Relaxed surfaces of W3SiC (Cmcm)

Miller indices refer to the conventional cell with roughly a = 3.1 Å, b = 10.6 Å, c = 8.1 Å. A slab's termination, or an adsorbate's site, needn't be the most stable one. Unless it was free, the lattice is the bulk crystal's, which may come from another functional.

A (130) slab (10 C, 10 Si and 30 W atoms), relaxed in r2SCAN with the first 12 atoms held:
50
Lattice="7.0505 0 0 0 7.8661 0 0 0 25.2441" pbc="T T F"
Si 2.315 5.9 10.839
Si 1.269 1.967 12.06
W 3.738 1.967 12.171
W 6.33 0.429 12.398
W 6.33 3.504 12.398
C 4.219 0 12.622
C 4.219 3.933 12.622
W 2.109 4.362 12.846
W 2.109 7.437 12.846
W 4.701 5.9 13.073
Si 0.119 5.9 13.184
Si 6.124 1.967 14.405
Si 5.737 1.967 7.264
C 1.616 4.003 7.796
Si 4.617 5.9 7.845
C 1.616 7.796 7.796
W 1.199 1.967 7.862
W 3.683 0.423 7.953
W 3.683 3.51 7.953
W 6.599 4.324 8.248
W 6.599 7.476 8.248
W 2.143 5.9 8.434
Si 3.469 1.967 9.768
W 5.963 1.967 9.832
W 1.485 0.416 10.135
W 1.485 3.517 10.135
C 6.42 3.958 10.245
C 6.42 7.841 10.245
W 4.314 4.406 10.421
W 4.314 7.393 10.421
W 6.891 5.9 10.795
W 1.547 1.967 14.449
W 4.125 0.473 14.823
W 4.125 3.46 14.823
C 2.019 0.025 14.999
C 2.019 3.908 14.999
W 6.954 4.349 15.11
W 6.954 7.45 15.11
W 2.476 5.9 15.412
Si 4.97 5.9 15.476
W 6.296 1.967 16.81
W 1.84 0.391 16.996
W 1.84 3.543 16.996
W 4.756 4.356 17.291
W 4.756 7.443 17.291
C 6.822 0.07 17.448
Si 3.822 1.967 17.399
C 6.822 3.863 17.448
W 0.189 5.9 17.382
Si 2.702 5.9 17.98
